Relaxed structures: Cd(0001) on Ti2N(101) (anti-rutile structure)

The metal film is strained to fit the substrate, and the learned potential PET-MAD placed it. DFT then relaxed the substrate's upper half and the film's two nearest planes, with the rest of the film rigid.

The strained film alone (60 Cd atoms), relaxed in r2SCAN+rVV10:
60
Lattice="-5.7764 4.9249 0 -11.5528 -9.8499 0 0 0 30.8142" pbc="T T F"
Cd -10.053 -6.08 16.521
Cd -12.945 -6.138 16.614
Cd -11.459 -8.606 16.664
Cd -7.123 -6.067 16.849
Cd -7.116 -1.162 16.805
Cd -9.938 -1.118 16.79
Cd -5.783 1.282 16.791
Cd -14.368 -3.631 16.908
Cd -11.498 -3.633 16.884
Cd -8.61 -3.62 16.923
Cd -4.245 -1.247 16.946
Cd -2.814 1.247 16.861
Cd -7.204 3.692 16.861
Cd -15.839 -6.139 16.981
Cd -5.629 -3.671 16.964
Cd -8.448 1.308 18.386
Cd -12.285 -8.473 19.693
Cd -9.927 -6.552 19.703
Cd -12.6 -5.484 19.705
Cd -15.354 -4.556 19.742
Cd -7.58 -4.531 19.703
Cd -10.27 -3.543 19.726
Cd -12.974 -2.556 19.704
Cd -3.413 2.361 19.726
Cd -5.206 -2.541 19.821
Cd -8.009 -1.57 19.77
Cd -2.998 -0.615 19.762
Cd -10.652 -0.528 19.791
Cd -5.809 0.369 19.798
Cd -6.128 3.274 19.781
Cd -10.563 -8.184 22.416
Cd -13.259 -7.199 22.416
Cd -8.253 -6.214 22.416
Cd -10.948 -5.229 22.416
Cd -13.644 -4.244 22.416
Cd -5.942 -4.244 22.416
Cd -8.638 -3.259 22.416
Cd -11.334 -2.274 22.416
Cd -3.632 -2.274 22.416
Cd -6.327 -1.289 22.416
Cd -9.023 -0.304 22.416
Cd -1.321 -0.304 22.416
Cd -4.017 0.681 22.416
Cd -6.712 1.666 22.416
Cd -4.402 3.636 22.416
Cd -12.232 -8.512 25.201
Cd -9.921 -6.542 25.201
Cd -12.617 -5.557 25.201
Cd -15.313 -4.572 25.201
Cd -7.611 -4.572 25.201
Cd -10.307 -3.587 25.201
Cd -13.002 -2.602 25.201
Cd -5.3 -2.602 25.201
Cd -7.996 -1.617 25.201
Cd -10.692 -0.632 25.201
Cd -2.99 -0.632 25.201
Cd -5.685 0.353 25.201
Cd -8.381 1.338 25.201
Cd -3.375 2.323 25.201
Cd -6.071 3.308 25.201

The substrate's slab alone (32 N and 64 Ti atoms), relaxed in r2SCAN+rVV10:
96
Lattice="-5.7764 4.9249 0 -11.5528 -9.8499 0 0 0 30.8142" pbc="T T F"
Ti -10.02 -6.443 5.503
Ti -12.914 -5.875 5.5
Ti -7.138 -5.875 5.5
Ti -10.02 -1.518 5.503
Ti -4.244 -1.518 5.503
Ti -7.138 -0.95 5.5
Ti -1.361 -0.95 5.5
Ti -4.244 3.407 5.503
N -11.767 -7.443 5.941
N -14.656 -4.868 5.941
N -8.88 -4.868 5.941
N -11.767 -2.518 5.941
N -5.99 -2.518 5.941
N -8.88 0.056 5.941
N -3.103 0.057 5.941
N -5.99 2.407 5.941
Ti -10.623 -8.944 6.745
Ti -10.623 -4.019 6.745
Ti -4.846 -4.019 6.745
Ti -13.51 -3.369 6.743
Ti -7.734 -3.369 6.743
Ti -4.846 0.906 6.745
Ti -7.734 1.555 6.743
Ti -1.957 1.556 6.743
Ti -11.686 -6.412 7.863
Ti -14.575 -5.902 7.863
Ti -8.798 -5.902 7.863
Ti -11.686 -1.486 7.863
Ti -5.91 -1.487 7.863
Ti -8.798 -0.977 7.863
Ti -3.022 -0.977 7.863
Ti -5.91 3.438 7.863
N -13.387 -7.395 8.602
N -16.274 -4.918 8.602
N -10.498 -4.918 8.602
N -13.387 -2.47 8.602
N -7.61 -2.47 8.602
N -10.498 0.007 8.602
N -4.722 0.007 8.602
N -7.61 2.455 8.602
Ti -12.151 -8.849 9.362
Ti -12.151 -3.924 9.362
Ti -6.374 -3.924 9.362
Ti -15.039 -3.463 9.362
Ti -9.263 -3.463 9.362
Ti -6.374 1.001 9.362
Ti -9.263 1.461 9.362
Ti -3.486 1.462 9.362
Ti -13.305 -6.406 10.425
Ti -7.529 -6.406 10.425
Ti -10.417 -5.908 10.425
Ti -7.529 -1.481 10.425
Ti -1.753 -1.481 10.425
Ti -10.417 -0.983 10.425
Ti -4.641 -0.983 10.425
Ti -4.641 3.942 10.425
N -9.198 -7.382 11.173
N -12.087 -4.931 11.172
N -6.311 -4.931 11.172
N -9.198 -2.457 11.173
N -3.422 -2.457 11.173
N -6.311 -0.007 11.172
N -0.534 -0.007 11.172
N -3.422 2.467 11.173
Ti -10.913 -8.347 11.902
Ti -13.802 -3.967 11.902
Ti -8.025 -3.967 11.902
Ti -10.913 -3.422 11.902
Ti -5.137 -3.422 11.902
Ti -8.025 0.958 11.902
Ti -2.249 0.958 11.902
Ti -5.137 1.503 11.902
Ti -14.84 -6.497 13.039
Ti -9.064 -6.497 13.039
Ti -11.952 -5.817 13.037
Ti -9.064 -1.572 13.039
Ti -3.287 -1.572 13.039
Ti -11.952 -0.892 13.037
Ti -6.175 -0.892 13.037
Ti -6.175 4.033 13.037
N -10.821 -7.329 13.834
N -13.709 -4.986 13.834
N -7.933 -4.986 13.834
N -10.821 -2.404 13.834
N -5.045 -2.404 13.834
N -7.933 -0.061 13.834
N -2.156 -0.061 13.834
N -5.045 2.521 13.834
Ti -12.586 -8.318 14.257
Ti -15.471 -3.994 14.258
Ti -9.695 -3.994 14.258
Ti -12.586 -3.393 14.257
Ti -6.809 -3.393 14.257
Ti -9.695 0.931 14.258
Ti -3.918 0.931 14.258
Ti -6.809 1.532 14.257

The strained film alone (60 Cd atoms), relaxed in r2SCAN+rVV10:
60
Lattice="-5.7764 4.9249 0 -11.5528 -9.8499 0 0 0 30.8142" pbc="T T F"
Cd -11.773 -8.339 16.497
Cd -14.468 -7.354 16.497
Cd -9.462 -6.369 16.497
Cd -12.158 -5.385 16.497
Cd -14.853 -4.399 16.497
Cd -7.152 -4.4 16.497
Cd -9.847 -3.415 16.497
Cd -12.543 -2.43 16.497
Cd -4.841 -2.43 16.497
Cd -7.537 -1.445 16.497
Cd -10.232 -0.46 16.497
Cd -2.53 -0.46 16.497
Cd -5.226 0.525 16.497
Cd -7.922 1.51 16.497
Cd -5.611 3.48 16.497
Cd -11.116 -6.602 19.323
Cd -13.812 -5.617 19.323
Cd -16.508 -4.632 19.323
Cd -8.806 -4.632 19.323
Cd -11.501 -3.647 19.323
Cd -14.197 -2.662 19.323
Cd -6.495 -2.662 19.323
Cd -9.191 -1.677 19.323
Cd -11.886 -0.692 19.323
Cd -4.185 -0.692 19.323
Cd -6.88 0.293 19.323
Cd -9.576 1.278 19.323
Cd -1.874 1.278 19.323
Cd -4.57 2.263 19.323
Cd -7.265 3.248 19.323
Cd -11.764 -8.315 22.057
Cd -14.459 -7.33 22.057
Cd -9.453 -6.345 22.057
Cd -12.149 -5.36 22.057
Cd -14.845 -4.375 22.057
Cd -7.143 -4.375 22.057
Cd -9.838 -3.39 22.057
Cd -12.534 -2.405 22.057
Cd -4.832 -2.405 22.057
Cd -7.528 -1.42 22.057
Cd -10.223 -0.435 22.057
Cd -2.522 -0.435 22.057
Cd -5.217 0.55 22.057
Cd -7.913 1.535 22.057
Cd -5.602 3.505 22.057
Cd -11.122 -6.673 24.842
Cd -13.818 -5.688 24.842
Cd -16.513 -4.703 24.842
Cd -8.811 -4.703 24.842
Cd -11.507 -3.718 24.842
Cd -14.203 -2.733 24.842
Cd -6.501 -2.733 24.842
Cd -9.196 -1.748 24.842
Cd -11.892 -0.763 24.842
Cd -4.19 -0.763 24.842
Cd -6.886 0.222 24.842
Cd -9.582 1.207 24.842
Cd -1.88 1.207 24.842
Cd -4.575 2.192 24.842
Cd -7.271 3.177 24.842
